Relaxed structures from a DFT study of the aqueous cleavage of the Ge-Ge bond of GeH(GeH3)(OH)-GeH3 (a cluster model of germanium) by OH⁻; 3 further explicit waters

They can include metastable forms and fragments. Learned potentials proposed many of the starting structures.

The reactants' complex (3 Ge, 15 H and 5 O atoms, charge -1, singlet), relaxed in B3LYP-D4 in a continuum of water:
23
pbc="F F F"
O 0.133 0.285 1.103
Ge 1.426 -0.037 -0.085
Ge 1.464 1.779 -1.725
Ge 1.01 -2.189 -1.175
O 0.533 2.409 2.574
O -3.083 -1.345 0.118
O -1.023 -1.888 1.946
O -1.972 1.218 -0.136
H 0.224 3.147 2.03
H 2.796 -0.089 0.653
H 0.136 1.822 -2.517
H 1.637 3.156 -1.042
H 2.611 1.617 -2.75
H 0.935 -3.345 -0.148
H 2.12 -2.54 -2.192
H -0.333 -2.163 -1.938
H 0.386 1.588 1.997
H -2.408 -1.657 0.763
H -2.787 -0.426 -0.071
H -0.463 -2.621 1.65
H -0.533 -1.048 1.639
H -1.673 1.449 -1.028
H -1.136 0.878 0.335

The products' complex (3 Ge, 15 H and 5 O atoms, charge -1, singlet), relaxed in B3LYP-D4 in a continuum of water:
23
pbc="F F F"
O 2.015 0.349 -0.384
Ge 0.641 1.055 -1.417
Ge 0.082 3.232 -0.452
Ge -0.303 -1.086 2.406
O 2.288 -2.357 -0.986
O -0.724 -0.041 -1.425
O -0.487 -2.603 -1.19
O -2.821 0.72 -0.075
H 1.8 0.404 0.561
H 1.355 1.103 -2.792
H -1.128 3.859 -1.175
H -0.272 3.08 1.041
H 1.271 4.21 -0.568
H -0.049 0.387 2.043
H 0.894 -1.942 1.96
H -0.482 -1.213 3.931
H 2.278 -1.399 -0.758
H -0.838 -2.803 -0.309
H -1.578 -1.579 1.702
H 1.329 -2.567 -1.063
H -0.578 -1.589 -1.279
H -1.992 0.428 -0.583
H -2.701 0.354 0.813

An intermediate (3 Ge, 15 H and 5 O atoms, charge -1, singlet), relaxed in B3LYP-D4 in a continuum of water:
23
pbc="F F F"
O -1.341 -1.115 1.376
Ge 0.287 0.04 0.84
Ge 1.414 -0.337 2.969
Ge 0.842 -1.456 -1.011
O 1.681 1.436 0.233
O -1.993 1.319 -2.322
O 0.704 2.106 -2.116
O -2.853 -0.859 -0.759
H -1.078 -2.037 1.516
H -0.734 1.184 0.7
H 1.114 -1.746 3.536
H 0.966 0.686 4.041
H 2.95 -0.208 2.834
H 2.34 -1.353 -1.386
H 0.562 -2.931 -0.633
H 0.032 -1.158 -2.292
H 2.558 1.032 0.148
H -1.044 1.532 -2.175
H -2.205 0.563 -1.731
H 1.123 1.883 -1.223
H 0.733 3.072 -2.176
H -3.75 -0.662 -0.451
H -2.308 -0.992 0.082

An intermediate (3 Ge, 15 H and 5 O atoms, charge -1, singlet), relaxed in B3LYP-D4 in a continuum of water:
23
pbc="F F F"
O -1.313 0.727 -0.817
Ge -0.182 1.773 0.156
Ge 1.921 2.174 -0.997
Ge 0.669 -1.312 -2.603
O -2.111 0.219 2.975
O -2.199 -1.413 0.753
O 0.586 -1.87 1.1
O 0.254 0.829 1.655
H -0.79 0.148 -1.442
H -1.073 2.948 0.598
H 2.789 0.908 -0.91
H 1.644 2.527 -2.467
H 2.649 3.347 -0.312
H 0.301 -2.612 -3.464
H 1.952 -0.933 -3.482
H 1.527 -2.139 -1.519
H -2.001 -0.305 3.783
H -2.256 -0.444 2.254
H -2.023 -0.648 0.156
H 0.916 -1.938 0.184
H 0.577 -0.9 1.287
H -1.297 -1.781 0.883
H -0.538 0.694 2.23
